Relaxed surfaces of BaSr3Ti4O12 (P4/mmm)

Miller indices refer to the conventional cell with roughly a = 4.0 Å, c = 15.9 Å. A slab's termination, or an adsorbate's site, needn't be the most stable one. Unless it was free, the lattice is the bulk crystal's, which may come from another functional.

A (001) slab (1 Ba, 12 O, 3 Sr and 4 Ti atoms), relaxed in r2SCAN with the first 10 atoms held:
20
Lattice="3.9292 0 0 0 3.9292 0 0 0 29.4916" pbc="T T F"
Sr 0 0 11.866
O 1.965 1.965 11.864
O 1.965 0 13.812
O 0 1.965 13.812
Ti 1.965 1.965 13.812
Sr 0 0 15.758
O 1.965 1.965 15.758
O 1.965 0 17.704
O 0 1.965 17.704
Ti 1.965 1.965 17.704
O 1.965 1.965 7.944
Ba 0 0 7.971
O 1.965 0 9.914
O 0 1.965 9.914
Ti 1.965 1.965 9.879
O 1.965 1.965 19.673
Sr 0 0 19.794
Ti 1.965 1.965 21.503
O 1.965 0 21.583
O 0 1.965 21.583

A (101) slab (6 Ba, 72 O, 18 Sr and 24 Ti atoms), relaxed in r2SCAN with the first 44 atoms held:
120
Lattice="7.8584 0 0 0 16.1998 0 0 0 27.2356" pbc="T T F"
Sr 0 6.67 11.712
Sr 3.929 6.67 11.712
O 1.965 14.77 11.712
O 5.894 14.77 11.712
Ti 1.965 0.535 12.203
Ti 5.894 0.535 12.203
O 0 0.56 12.209
O 3.929 0.56 12.209
O 1.965 8.558 12.184
O 5.894 8.558 12.184
O 1.965 2.416 12.673
O 5.894 2.416 12.673
Sr 0 10.446 12.656
Sr 3.929 10.446 12.656
O 0 4.306 13.146
Ti 1.965 4.306 13.146
O 3.929 4.306 13.146
Ti 5.894 4.306 13.146
O 1.965 12.305 13.121
O 5.894 12.305 13.121
O 1.965 6.194 13.618
O 5.894 6.194 13.618
Ba 0 14.294 13.618
Ba 3.929 14.294 13.618
O 1.965 0.083 14.115
O 5.894 0.083 14.115
O 0 8.081 14.09
Ti 1.965 8.082 14.09
O 3.929 8.081 14.09
Ti 5.894 8.082 14.09
Sr 0 1.942 14.58
Sr 3.929 1.942 14.58
O 1.965 9.972 14.562
O 5.894 9.972 14.562
O 0 11.828 15.026
O 3.929 11.828 15.026
Ti 1.965 11.853 15.033
Ti 5.894 11.853 15.033
O 1.965 3.83 15.052
O 5.894 3.83 15.052
Sr 0 5.717 15.524
Sr 3.929 5.717 15.524
O 1.965 13.817 15.524
O 5.894 13.817 15.524
O 1.915 15.995 7.863
O 7.597 1.38 8.152
O 4.003 1.455 8.202
Sr 7.841 7.83 8.181
Ti 2.069 1.426 8.386
O 6.079 9.67 8.443
Ti 5.88 1.741 8.549
O 1.767 9.655 8.454
O 1.85 3.447 8.762
O 5.886 3.439 9.005
Sr 3.905 11.298 9
O 7.747 5.434 9.064
Sr 0.006 11.371 9.067
O 1.982 13.13 9.32
O 5.872 13.23 9.297
Ti 2.052 5.171 9.411
O 3.901 5.218 9.422
Ti 5.926 5.331 9.488
Ba 3.86 15.107 9.626
Ba 0.06 15.162 9.605
O 1.884 7.102 9.676
O 5.848 7.16 9.693
O 5.858 0.985 10.22
O 1.972 1.11 10.223
Ti 2.004 9.023 10.157
Ti 5.862 9.111 10.175
O 3.912 9.115 10.305
O 7.836 8.963 10.363
Sr 0.065 2.879 10.748
Sr 3.901 2.874 10.792
O 1.935 10.899 10.824
O 5.892 10.933 10.794
Ti 5.889 12.865 11.138
O 1.871 4.76 11.189
O 5.985 4.879 11.242
Ti 1.964 12.789 11.152
O 3.928 12.781 11.197
O 7.85 12.808 11.197
O 2.055 7.509 15.993
O 5.8 7.628 16.047
O 3.921 15.78 16.039
O 7.857 15.806 16.039
Ti 1.96 15.722 16.097
Ti 5.893 15.798 16.084
O 1.963 1.455 16.442
O 5.864 1.489 16.412
Sr 7.83 9.514 16.444
Sr 3.994 9.508 16.487
O 7.842 3.273 16.931
O 3.906 3.424 16.873
O 5.901 11.278 17.013
O 1.928 11.402 17.016
Ti 1.932 3.277 17.061
Ti 5.934 3.365 17.079
O 1.919 5.228 17.543
O 5.813 5.286 17.56
Ba 3.99 13.426 17.631
Ba 7.789 13.48 17.609
Ti 1.997 7.056 17.747
Ti 5.981 7.217 17.825
O 7.83 7.17 17.814
O 1.943 15.358 17.938
O 5.911 15.458 17.916
Sr 3.935 1.017 18.168
Sr 7.834 1.09 18.236
O 3.818 6.953 18.171
O 1.957 8.949 18.231
O 5.779 8.94 18.473
Ti 1.951 10.646 18.686
O 2.15 2.717 18.792
O 5.696 2.733 18.782
Ti 5.999 10.962 18.85
O 0.073 10.933 19.033
Sr 3.912 4.558 19.055
O 3.668 11.008 19.084
O 5.844 12.593 19.373

A (100) slab (3 Ba, 36 O, 9 Sr and 12 Ti atoms), relaxed in r2SCAN with the first 20 atoms held:
60
Lattice="3.9292 0 0 0 15.7161 0 0 0 25.623" pbc="T T F"
Ba 0 0 11.829
O 1.965 2.05 11.829
Sr 0 3.966 11.829
O 1.965 5.912 11.829
Sr 0 7.858 11.829
O 1.965 9.804 11.829
Sr 0 11.75 11.829
O 1.965 13.666 11.829
O 1.965 0 13.794
Ti 1.965 2.024 13.794
O 0 2.05 13.794
O 1.965 3.964 13.794
O 0 5.912 13.794
Ti 1.965 5.912 13.794
O 1.965 7.858 13.794
O 0 9.804 13.794
Ti 1.965 9.804 13.794
O 1.965 11.752 13.794
O 0 13.666 13.794
Ti 1.965 13.692 13.794
Ba 0 0 7.89
O 1.965 2.088 7.878
O 1.965 5.92 7.911
O 1.965 9.797 7.911
O 1.965 13.628 7.878
Sr 0 3.989 8.11
Sr 0 7.858 8.12
Sr 0 11.727 8.11
O 1.965 0 9.754
O 0 2.022 9.81
Ti 1.965 2.011 9.778
Ti 1.965 5.91 9.824
Ti 1.965 9.806 9.824
O 0 13.694 9.81
Ti 1.965 13.705 9.778
O 1.965 3.96 9.852
O 0 5.912 9.855
O 1.965 7.858 9.861
O 0 9.804 9.855
O 1.965 11.756 9.852
O 1.965 2.034 15.796
O 1.965 5.902 15.77
O 1.965 9.814 15.77
O 1.965 13.682 15.796
Ba 0 0 15.861
Sr 0 3.95 15.914
Sr 0 7.858 15.895
Sr 0 11.766 15.914
Ti 1.965 1.995 17.646
Ti 1.965 5.904 17.607
Ti 1.965 9.812 17.607
Ti 1.965 13.721 17.646
O 1.965 0 17.747
O 1.965 3.955 17.715
O 0 5.907 17.676
O 1.965 7.858 17.692
O 0 9.809 17.676
O 1.965 11.761 17.715
O 0 2.014 17.754
O 0 13.702 17.754

A (201) slab (6 Ba, 72 O, 18 Sr and 24 Ti atoms), relaxed in r2SCAN with the first 50 atoms held:
120
Lattice="3.9292 0 0 0 31.6768 0 0 0 28.7126" pbc="T T F"
Sr 0 7.31 12.04
O 1.965 23.148 12.04
O 1.965 9.241 12.282
O 0 25.079 12.282
Ti 1.965 25.079 12.282
Sr 0 11.172 12.523
O 1.965 27.013 12.523
O 1.965 13.073 12.761
O 0 28.911 12.761
Ti 1.965 28.937 12.764
Ba 0 15.107 13.015
O 1.965 30.946 13.015
O 0 1.303 13.269
Ti 1.965 1.278 13.266
O 1.965 17.142 13.269
O 1.965 3.202 13.507
Sr 0 19.043 13.507
O 0 5.136 13.748
Ti 1.965 5.135 13.748
O 1.965 20.974 13.748
O 1.965 7.066 13.99
Sr 0 22.905 13.99
O 0 8.997 14.231
Ti 1.965 8.997 14.231
O 1.965 24.835 14.231
O 1.965 10.93 14.473
Sr 0 26.767 14.472
O 0 12.829 14.71
Ti 1.965 12.855 14.713
O 1.965 28.668 14.71
O 1.965 14.864 14.964
Ba 0 30.702 14.964
O 1.965 1.06 15.219
O 0 16.898 15.219
Ti 1.965 16.872 15.215
Sr 0 2.961 15.456
O 1.965 18.797 15.456
O 1.965 4.892 15.698
O 0 20.73 15.698
Ti 1.965 20.73 15.698
Sr 0 6.823 15.939
O 1.965 22.661 15.939
O 1.965 8.753 16.18
O 0 24.592 16.18
Ti 1.965 24.592 16.18
Sr 0 10.684 16.422
O 1.965 26.525 16.422
O 1.965 12.585 16.659
O 0 28.424 16.659
Ti 1.965 28.449 16.663
O 1.965 6.271 7.944
Sr 0 7.824 8.28
O 1.965 9.735 8.405
Sr 0 11.618 8.836
O 1.965 13.528 8.836
O 0 1.494 9.1
Ba 0 15.594 9.104
Ti 1.965 1.939 9.431
O 1.965 17.675 9.353
O 1.965 3.642 9.625
Ti 1.965 5.733 9.605
Sr 0 19.527 9.816
O 0 5.681 9.885
O 1.965 21.469 9.862
O 1.965 7.566 10.195
O 0 9.512 10.329
Ti 1.965 9.487 10.287
Sr 0 23.379 10.313
O 1.965 25.324 10.365
O 1.965 11.434 10.575
Ti 1.965 13.362 10.728
O 0 13.361 10.763
Sr 0 27.18 10.794
O 1.965 29.137 10.839
O 1.965 15.372 10.957
Ba 0 31.034 11.038
O 1.965 1.408 11.141
Ti 1.965 17.355 11.224
O 0 17.368 11.262
O 1.965 19.284 11.546
Sr 0 3.704 11.583
O 0 21.221 11.79
Ti 1.965 21.218 11.751
O 1.965 5.319 11.876
Ba 0 14.609 17.008
O 1.965 30.475 16.967
O 0 0.839 17.138
O 1.965 16.62 17.205
Ti 1.965 0.645 17.273
Ti 1.965 4.774 17.521
Sr 0 18.525 17.521
O 1.965 2.798 17.558
O 1.965 20.435 17.647
O 0 4.566 17.8
O 1.965 6.533 17.868
O 0 8.446 18.037
Ti 1.965 8.615 18.015
Sr 0 22.379 17.984
O 1.965 24.304 18.111
O 1.965 10.374 18.37
Ti 1.965 12.451 18.52
Sr 0 26.234 18.46
O 0 12.289 18.569
O 1.965 28.135 18.592
O 1.965 14.242 18.884
Sr 0 2.351 19.016
O 1.965 0.696 19.11
O 0 16.289 19.144
Ti 1.965 16.426 19.05
O 1.965 18.202 19.377
Ba 0 30.215 19.366
O 0 20.139 19.519
Ti 1.965 20.27 19.487
O 1.965 22.042 19.84
O 0 23.959 19.959
Ti 1.965 24.091 19.958
O 1.965 25.826 20.384
O 0 27.737 20.453
Ti 1.965 27.873 20.477
O 1.965 29.56 20.952
